Relaxed structures: F-43m ZnS(110) on Pnnm RuAs2(010)

4 cells of ZnS(110) on 5 of RuAs2(010), with [001] along [100]; the film is strained by +1.1% and −1.5% in the plane and +0.0% along its normal. The learned potential PET-MAD placed the film on the substrate, for up to three pairs of terminations. DFT then relaxed up to 6 Å on each side of the interface, with the rest of the substrate held and the rest of the film rigid, and the same atoms of each slab alone.

The strained slab of F-43m ZnS(110) alone (40 S and 40 Zn atoms), relaxed in r2SCAN+rVV10:
80
Lattice="0 5.4274 0 -14.9583 0 0 0 0 30.72" pbc="T T F"
S -11.596 4.712 6.696
S -7.856 4.712 6.695
S -4.117 4.712 6.695
S -0.377 4.713 6.696
Zn -13.467 3.633 7.274
Zn -9.727 3.633 7.273
Zn -5.987 3.632 7.274
Zn -2.248 3.632 7.273
Zn -11.593 0.531 8.634
Zn -7.854 0.529 8.636
Zn -4.113 0.53 8.634
Zn -0.374 0.53 8.634
S -13.463 1.907 8.743
S -9.723 1.907 8.744
S -5.985 1.906 8.745
S -2.244 1.907 8.743
Zn -13.463 3.262 10.645
Zn -9.724 3.262 10.645
Zn -5.983 3.262 10.645
Zn -2.245 3.262 10.645
S -11.594 4.641 10.596
S -7.854 4.64 10.597
S -4.114 4.641 10.596
S -0.375 4.641 10.597
Zn -11.594 0.533 12.514
Zn -7.854 0.533 12.514
Zn -4.115 0.533 12.514
Zn -0.375 0.533 12.514
S -13.464 1.904 12.514
S -9.724 1.904 12.514
S -5.984 1.904 12.514
S -2.245 1.904 12.514
Zn -13.464 3.247 14.412
Zn -9.724 3.247 14.412
Zn -5.984 3.247 14.412
Zn -2.245 3.247 14.412
S -11.594 4.618 14.412
S -7.854 4.618 14.412
S -4.115 4.618 14.412
S -0.375 4.618 14.412
Zn -11.594 0.533 16.31
Zn -7.854 0.533 16.31
Zn -4.115 0.533 16.31
Zn -0.375 0.533 16.31
S -13.464 1.904 16.31
S -9.724 1.904 16.31
S -5.984 1.904 16.31
S -2.245 1.904 16.31
Zn -13.464 3.247 18.208
Zn -9.724 3.247 18.208
Zn -5.984 3.247 18.208
Zn -2.245 3.247 18.208
S -11.594 4.618 18.208
S -7.854 4.618 18.208
S -4.115 4.618 18.208
S -0.375 4.618 18.208
Zn -11.593 0.544 20.076
Zn -7.853 0.544 20.076
Zn -4.114 0.544 20.076
Zn -0.374 0.544 20.076
S -13.462 1.924 20.127
S -9.723 1.924 20.127
S -5.983 1.924 20.127
S -2.243 1.924 20.127
S -11.593 4.617 21.979
S -7.853 4.617 21.979
S -4.114 4.617 21.979
S -0.374 4.617 21.979
Zn -13.462 3.241 22.087
Zn -9.723 3.241 22.087
Zn -5.983 3.241 22.087
Zn -2.244 3.241 22.087
Zn -11.597 0.915 23.447
Zn -7.857 0.915 23.447
Zn -4.118 0.915 23.447
Zn -0.378 0.915 23.447
S -13.466 1.996 24.025
S -9.726 1.996 24.025
S -5.987 1.996 24.025
S -2.247 1.996 24.025
